Relaxed structures: Fd-3m Y2Ti2O7(100) on P21/c TaON(100)

1 cell of Y2Ti2O7(100) on 2 of TaON(100), with [01-1] along [011]; the film is strained by +2.7% and −0.2% in the plane and −0.8% along its normal. The learned potential PET-MAD placed the film on the substrate, for up to three pairs of terminations. DFT then relaxed up to 6 Å on each side of the interface, with the rest of the substrate held and the rest of the film rigid, and the same atoms of each slab alone.

The interface (32 N, 88 O, 32 Ta, 16 Ti and 16 Y atoms), relaxed in r2SCAN+rVV10:
184
Lattice="5.0313 5.1739 0 -5.0313 5.1739 0 0 0 56" pbc="T T F"
O 1.349 2.797 7.226
O -3.862 5.383 7.226
O 1.169 5.383 7.226
O 1.348 7.971 7.226
Ta 0.358 3.987 8.371
Ta -2.874 6.575 8.368
Ta 2.157 6.575 8.368
Ta 0.358 9.161 8.371
N -1.252 2.757 8.962
N -1.264 5.346 8.959
N 3.767 5.346 8.959
N -1.252 7.931 8.962
N 1.22 2.645 9.714
N -3.737 5.233 9.713
N 1.295 5.233 9.713
N 1.22 7.819 9.714
Ta -0.277 1.399 10.328
Ta -2.238 3.986 10.326
Ta 2.793 3.986 10.326
Ta -0.277 6.573 10.328
O -1.636 2.288 11.454
O -0.88 4.875 11.453
O 4.152 4.875 11.453
O -1.636 7.462 11.454
O 0.858 1.373 12.107
O -3.372 3.96 12.105
O 1.659 3.96 12.105
O 0.857 6.547 12.107
Ta 0.225 4.829 13.211
Ta -2.74 7.416 13.211
Ta 2.291 7.416 13.211
Ta 0.225 10.003 13.211
N -1.226 3.582 13.942
N -1.29 6.169 13.942
N 3.742 6.169 13.942
N -1.226 8.756 13.942
N 1.226 3.473 14.501
N -3.742 6.06 14.501
N 1.29 6.06 14.501
N 1.226 8.647 14.501
Ta -0.225 2.226 15.232
Ta -2.291 4.813 15.232
Ta 2.74 4.813 15.232
Ta -0.225 7.4 15.232
O -1.652 3.083 16.357
O -0.864 5.67 16.357
O 4.168 5.67 16.357
O -1.652 8.257 16.357
O 0.864 2.208 16.974
O -3.379 4.795 16.974
O 1.652 4.795 16.974
O 0.864 7.382 16.974
Ta 0.225 0.478 18.099
Ta -2.74 3.065 18.099
Ta 2.291 3.065 18.099
Ta 0.225 5.652 18.099
N -1.29 1.818 18.83
N -1.226 4.405 18.83
N 3.805 4.405 18.83
N -1.29 6.992 18.83
N 1.29 1.709 19.389
N -3.805 4.296 19.389
N 1.226 4.296 19.389
N 1.29 6.883 19.389
Ta -0.225 3.049 20.12
Ta -2.291 5.636 20.12
Ta 2.74 5.636 20.12
Ta -0.225 8.223 20.12
O -0.849 1.319 21.226
O -1.66 3.899 21.231
O -0.87 6.501 21.242
O 3.385 3.911 21.25
O 0.897 3.024 21.885
O -3.398 5.594 21.859
O 1.654 5.607 21.877
O 0.864 8.189 21.854
Ta 0.251 1.29 22.977
Ta -2.796 3.875 22.982
Ta 2.296 3.893 23.022
Ta 0.266 6.476 22.986
N -1.264 2.651 23.612
N -1.225 5.219 23.612
N 3.824 5.25 23.639
N -1.265 7.823 23.713
N -3.782 5.13 24.327
N 1.315 7.678 24.277
N 1.264 2.54 24.375
N 1.228 5.121 24.361
Ta -0.342 3.865 24.913
Ta -2.21 6.482 24.902
Ta 2.858 6.471 24.945
Ta -0.263 9.088 25.177
O -1.182 2.485 26.134
O -1.459 4.996 26.082
O 3.48 4.99 26.096
O -1.228 7.482 26.239
O 0.818 8.844 26.744
Y -2.384 4.339 28.044
Ti -0.216 7.556 28.034
O -0.423 5.812 28.719
O -1.444 8.428 28.894
O -3.52 5.818 29.089
O 1.193 8.098 29.102
O 3.178 6.01 29.157
O -1.247 3.51 29.73
Y -0.198 10.055 30.132
Ti 2.57 7.184 30.279
Ti -0.13 4.885 30.421
Y -2.688 7.282 30.451
O 1.195 6.088 31.2
O 0.823 3.517 31.407
O -1.336 5.713 31.474
O -1.265 1.34 31.607
O -3.343 3.534 31.614
O -1.296 8.692 31.572
O -3.807 6.143 32.117
Ti -2.632 4.739 32.799
Y 2.502 4.812 32.809
Y 0.009 7.474 32.805
Ti -0.044 2.211 32.869
O -1.284 3.532 33.612
O -0.826 0.942 34.065
O 1.23 3.063 34.068
O -3.797 4.001 34.07
O -1.746 6.121 34.067
O 1.232 6.118 34.068
O -1.284 8.706 34.523
Y -0.028 4.825 35.318
Ti -2.543 7.413 35.318
Y 2.489 7.412 35.319
Ti -0.027 9.999 35.319
O -3.801 6.12 36.113
O -1.285 3.531 36.569
O 1.687 3.529 36.571
O 3.745 5.647 36.568
O -1.281 6.591 36.566
O 0.773 8.709 36.57
O 1.231 6.118 37.025
Y -0.028 2.237 37.821
Y -2.542 4.826 37.818
Ti 2.487 4.824 37.819
Ti -0.027 7.413 37.819
O -1.284 8.706 38.614
O 1.234 4.001 39.072
O -3.799 6.118 39.07
O -0.826 6.116 39.068
O 3.286 6.121 39.069
O 1.23 8.237 39.07
O -1.284 3.532 39.525
Ti -0.027 4.825 40.321
Y -2.543 7.412 40.321
Ti 2.488 7.413 40.32
Y -0.028 9.999 40.32
O 1.23 6.12 41.115
O -1.281 1.417 41.568
O -3.345 3.529 41.573
O 0.773 3.535 41.572
O -1.287 5.647 41.57
O -1.285 8.705 41.571
O -3.8 6.118 42.027
Ti 0.084 2.306 42.801
Ti -2.482 4.803 42.813
Y 0.008 7.353 42.764
Y 2.466 4.797 42.885
O -1.284 3.537 43.498
O 1.386 2.972 43.884
O -1.587 6.127 44.055
O 1.268 6.188 44.123
O -0.878 1.057 44.241
O -3.648 4.075 44.356
O -1.136 8.821 44.394
Ti -2.255 7.465 45.217
Y 2.64 7.609 45.269
Ti 0.025 10.225 45.285
Y -0.086 5.258 45.68
O -3.712 6.268 45.886
O 1.75 3.732 46.242
O -1.155 6.971 46.513
O -0.984 3.414 46.624
O 1.653 6.274 46.92
O 4.311 5.233 47.055
Y 0.568 2.325 47.521
Ti 2.494 4.8 47.515
O 1.695 3.81 48.77

The strained slab of Fd-3m Y2Ti2O7(100) alone (56 O, 16 Ti and 16 Y atoms), relaxed in r2SCAN+rVV10:
88
Lattice="5.0313 5.1739 0 -5.0313 5.1739 0 0 0 35.84" pbc="T T F"
O 0.976 8.248 6.979
Y -2.589 4.228 8.213
Ti -0.005 7.436 8.227
O -0.422 5.616 8.722
O -1.479 8.297 8.811
O -3.672 5.77 9.146
O 2.934 6.048 9.205
O 1.047 8.194 9.498
O -1.343 3.453 9.828
Y 4.572 4.854 10.047
Ti -0.172 4.808 10.463
Y -2.725 7.226 10.479
Ti 2.499 7.165 10.506
O 1.15 6.011 11.35
O 0.777 3.435 11.441
O -1.377 5.672 11.494
O -1.333 8.651 11.612
O 3.779 6.423 11.668
O -3.243 3.407 11.837
O -3.771 6.146 12.267
Ti -2.589 4.721 12.923
Y 2.521 4.78 12.929
Y 0.014 7.461 12.89
Ti 0.005 2.182 12.952
O -1.263 3.53 13.713
O -0.805 0.94 14.166
O 1.251 3.061 14.169
O -3.776 3.999 14.171
O -1.725 6.119 14.168
O 1.253 6.116 14.169
O -1.263 8.704 14.624
Y -0.007 4.823 15.419
Ti -2.522 7.411 15.419
Y 2.51 7.41 15.42
Ti -0.006 9.997 15.42
O -3.78 6.118 16.214
O -1.264 3.529 16.67
O 1.708 3.526 16.672
O 3.766 5.645 16.669
O -1.26 6.589 16.667
O 0.794 8.707 16.671
O 1.253 6.116 17.126
Y -0.007 2.235 17.922
Y -2.521 4.824 17.919
Ti 2.509 4.822 17.92
Ti -0.006 7.411 17.92
O -1.263 8.704 18.715
O 1.256 3.999 19.173
O -3.778 6.116 19.171
O -0.805 6.114 19.169
O 3.307 6.119 19.17
O 1.251 8.235 19.171
O -1.262 3.53 19.626
Ti -0.006 4.823 20.422
Y -2.522 7.41 20.422
Ti 2.509 7.411 20.421
Y -0.007 9.997 20.421
O 1.252 6.118 21.216
O -1.26 1.415 21.669
O -3.323 3.526 21.674
O 0.794 3.533 21.673
O -1.265 5.645 21.671
O -1.264 8.703 21.672
O -3.779 6.116 22.128
Ti 0.105 2.304 22.902
Ti -2.461 4.801 22.914
Y 0.029 7.351 22.865
Y 2.487 4.795 22.986
O -1.263 3.535 23.599
O 1.407 2.97 23.985
O -1.566 6.125 24.156
O 1.289 6.186 24.224
O -0.857 1.055 24.342
O -3.627 4.073 24.457
O -1.115 8.819 24.494
Ti -2.234 7.463 25.318
Y 2.661 7.607 25.37
Ti 0.046 10.223 25.386
Y -0.065 5.256 25.781
O -3.691 6.266 25.987
O 1.771 3.729 26.343
O -1.134 6.969 26.614
O -0.963 3.412 26.725
O 1.674 6.272 27.021
O 4.332 5.231 27.156
Y 0.589 2.323 27.622
Ti 2.515 4.798 27.616
O 1.716 3.808 28.871

The interface (32 N, 88 O, 32 Ta, 16 Ti and 16 Y atoms), relaxed in r2SCAN+rVV10:
184
Lattice="5.0313 5.1739 0 -5.0313 5.1739 0 0 0 56" pbc="T T F"
O 1.349 2.797 7.18
O -3.862 5.383 7.181
O 1.169 5.383 7.181
O 1.348 7.971 7.18
Ta 0.358 3.987 8.325
Ta -2.874 6.575 8.322
Ta 2.157 6.575 8.322
Ta 0.358 9.161 8.325
N -1.252 2.757 8.915
N -1.264 5.346 8.913
N 3.767 5.346 8.913
N -1.252 7.931 8.915
N 1.22 2.645 9.668
N -3.737 5.233 9.667
N 1.295 5.233 9.667
N 1.22 7.819 9.668
Ta -0.277 1.399 10.282
Ta -2.238 3.986 10.28
Ta 2.793 3.986 10.28
Ta -0.277 6.573 10.282
O -1.636 2.288 11.408
O -0.88 4.875 11.407
O 4.152 4.875 11.407
O -1.636 7.462 11.408
O 0.858 1.373 12.061
O -3.372 3.96 12.059
O 1.659 3.96 12.059
O 0.857 6.547 12.061
Ta 0.225 4.829 13.165
Ta -2.74 7.416 13.165
Ta 2.291 7.416 13.165
Ta 0.225 10.003 13.165
N -1.226 3.582 13.896
N -1.29 6.169 13.896
N 3.742 6.169 13.896
N -1.226 8.756 13.896
N 1.226 3.473 14.455
N -3.742 6.06 14.455
N 1.29 6.06 14.455
N 1.226 8.647 14.455
Ta -0.225 2.226 15.186
Ta -2.291 4.813 15.186
Ta 2.74 4.813 15.186
Ta -0.225 7.4 15.186
O -1.652 3.083 16.31
O -0.864 5.67 16.31
O 4.168 5.67 16.31
O -1.652 8.257 16.31
O 0.864 2.208 16.928
O -3.379 4.795 16.928
O 1.652 4.795 16.928
O 0.864 7.382 16.928
Ta 0.225 0.478 18.052
Ta -2.74 3.065 18.052
Ta 2.291 3.065 18.052
Ta 0.225 5.652 18.052
N -1.29 1.818 18.784
N -1.226 4.405 18.784
N 3.805 4.405 18.784
N -1.29 6.992 18.784
N 1.29 1.709 19.343
N -3.805 4.296 19.343
N 1.226 4.296 19.343
N 1.29 6.883 19.343
Ta -0.225 3.049 20.074
Ta -2.291 5.636 20.074
Ta 2.74 5.636 20.074
Ta -0.225 8.223 20.074
O -0.855 1.315 21.182
O -1.653 3.903 21.196
O 3.371 3.903 21.189
O -0.864 6.494 21.203
O 0.878 3.019 21.804
O -3.373 5.607 21.823
O 1.632 5.613 21.818
O 0.862 8.203 21.842
Ta 0.258 1.301 22.923
Ta 2.247 3.897 22.939
Ta -2.745 3.886 22.951
Ta 0.242 6.474 22.965
N -1.268 2.633 23.59
N 3.823 5.212 23.561
N -1.231 5.234 23.653
N -1.313 7.821 23.654
N 1.255 2.557 24.256
N -3.806 5.141 24.283
N 1.235 5.134 24.263
N 1.323 7.715 24.294
Ta 2.879 6.467 24.888
Ta -0.293 9.065 24.905
Ta -0.308 3.908 24.975
Ta -2.289 6.524 24.975
O -1.162 2.341 26.099
O -1.647 4.905 26.069
O 3.616 4.89 26.055
O -0.749 7.419 26.088
O 0.66 4.231 26.76
O -3.171 6.801 26.796
Y -0.765 5.916 27.785
Ti 1.24 2.894 27.862
O 0.121 1.956 29.019
O -2.195 7.899 29.021
O 0.804 4.6 29.203
O -2.069 4.839 29.206
O 0.246 7.134 29.739
Y -0.998 3.385 30.327
Y -3.512 5.905 30.313
Ti -1.101 8.264 30.426
Ti 1.326 5.726 30.493
O 2.756 4.581 31.207
O 0.266 9.361 31.388
O 2.355 7.213 31.473
O -1.897 7.117 31.602
O 0.235 2.012 31.684
O 0.179 4.988 31.686
O -2.309 4.597 32.195
Y 3.986 5.848 32.771
Ti 1.533 8.488 32.761
Y 1.435 3.258 32.897
Ti -1.051 5.888 32.984
O 0.19 7.17 33.645
O -2.328 2.465 34.101
O -4.384 4.586 34.099
O -0.272 4.581 34.1
O 2.706 4.584 34.101
O -2.323 6.701 34.103
O 0.19 1.996 34.556
Ti -1.07 3.289 35.351
Ti -3.584 5.877 35.352
Y 1.446 5.877 35.352
Y -1.069 8.464 35.352
O -2.327 4.582 36.146
O -1.871 2 36.604
O 0.193 4.111 36.599
O -4.844 5.055 36.601
O -2.784 7.167 36.603
O 0.189 7.171 36.602
O 2.705 4.584 37.058
Ti 1.447 3.289 37.852
Y -1.068 5.876 37.851
Ti 3.961 5.878 37.852
Y 1.446 8.465 37.854
O 0.19 1.996 38.647
O -2.325 4.584 39.103
O 0.647 4.586 39.101
O 2.708 6.701 39.105
O -2.328 7.639 39.103
O -0.272 9.755 39.102
O 0.19 7.17 39.558
Y -1.069 3.29 40.354
Y -3.585 5.877 40.354
Ti 1.447 5.877 40.354
Ti -1.07 8.463 40.353
O 2.704 4.582 41.148
O 0.189 1.997 41.605
O 0.187 5.055 41.603
O -1.871 7.174 41.606
O 2.247 7.167 41.605
O 0.193 9.285 41.601
O -2.326 4.584 42.06
Ti 1.478 8.489 42.703
Y 3.946 5.866 42.818
Y 1.45 3.275 42.936
Ti -0.987 5.952 42.961
O 0.212 7.183 43.53
O 2.733 4.614 44.052
O 2.66 7.581 44.052
O 0.615 9.707 44.052
O -0.181 4.651 44.292
O -2.242 6.794 44.325
O 0.223 2.022 44.456
Ti -1.23 3.168 45.23
Ti -3.651 5.684 45.233
Y 1.499 5.94 45.398
Y -1 8.567 45.42
O -2.347 4.529 46.072
O -1.641 2.013 46.521
O -4.857 5.335 46.484
O 0.388 7.377 46.56
O 2.588 4.498 46.781
Ti 3.684 5.556 47.908
Y 1.574 8.469 47.903
O 2.647 6.725 48.833
O -0.189 9.638 48.772

The strained slab of Fd-3m Y2Ti2O7(100) alone (56 O, 16 Ti and 16 Y atoms), relaxed in r2SCAN+rVV10:
88
Lattice="5.0313 5.1739 0 -5.0313 5.1739 0 0 0 35.84" pbc="T T F"
O 0.702 4.124 6.914
O -2.201 7.016 7.25
Y -0.562 5.715 7.903
Ti 1.736 3.093 7.956
O 3.357 3.735 8.993
O 0.642 1.992 9.079
O -1.933 4.682 9.222
O 0.943 4.583 9.353
O 0.191 7.024 9.776
Y -0.747 3.252 10.296
Y -3.403 5.719 10.43
Ti -1.012 8.369 10.497
Ti 1.346 5.729 10.663
O 2.736 4.56 11.478
O 2.386 7.212 11.528
O 0.317 9.324 11.465
O -1.912 7.071 11.576
O 0.282 1.903 11.743
O 0.148 4.919 11.757
O -2.322 4.583 12.324
Y 1.491 3.211 12.944
Y 3.997 5.842 12.902
Ti 1.564 8.449 12.876
Ti -1.057 5.867 13.041
O 0.194 7.142 13.732
O -2.324 2.437 14.188
O -4.38 4.558 14.185
O -0.268 4.553 14.186
O 2.71 4.556 14.188
O -2.319 6.672 14.19
O 0.194 1.968 14.642
Ti -1.065 3.261 15.437
Ti -3.58 5.849 15.438
Y 1.45 5.849 15.438
Y -1.065 8.436 15.438
O -2.323 4.554 16.232
O -1.867 1.971 16.69
O 0.197 4.083 16.685
O -4.84 5.027 16.687
O -2.78 7.139 16.69
O 0.193 7.143 16.689
O 2.709 4.555 17.144
Ti 1.451 3.261 17.938
Y -1.064 5.848 17.938
Ti 3.965 5.85 17.939
Y 1.45 8.436 17.94
O 0.194 1.968 18.734
O -2.321 4.556 19.19
O 0.652 4.558 19.187
O 2.712 6.672 19.192
O -2.324 7.611 19.19
O -0.268 9.727 19.189
O 0.194 7.142 19.645
Y -1.065 3.262 20.44
Y -3.581 5.849 20.44
Ti 1.451 5.849 20.44
Ti -1.065 8.435 20.439
O 2.708 4.554 21.235
O 0.193 1.969 21.691
O 0.191 5.027 21.689
O -1.867 7.145 21.692
O 2.251 7.139 21.692
O 0.197 9.257 21.687
O -2.322 4.555 22.146
Ti 1.482 8.461 22.789
Y 3.95 5.838 22.904
Y 1.455 3.246 23.022
Ti -0.982 5.924 23.047
O 0.216 7.154 23.617
O 2.737 4.586 24.138
O 2.664 7.553 24.139
O 0.62 9.678 24.138
O -0.177 4.622 24.378
O -2.238 6.766 24.411
O 0.227 1.994 24.542
Ti -1.226 3.14 25.316
Ti -3.647 5.655 25.319
Y 1.503 5.911 25.484
Y -0.996 8.539 25.507
O -2.343 4.5 26.159
O -1.637 1.984 26.608
O -4.853 5.307 26.571
O 0.392 7.349 26.646
O 2.592 4.47 26.867
Ti 3.688 5.527 27.994
Y 1.578 8.44 27.989
O 2.651 6.697 28.919
O -0.185 9.609 28.859
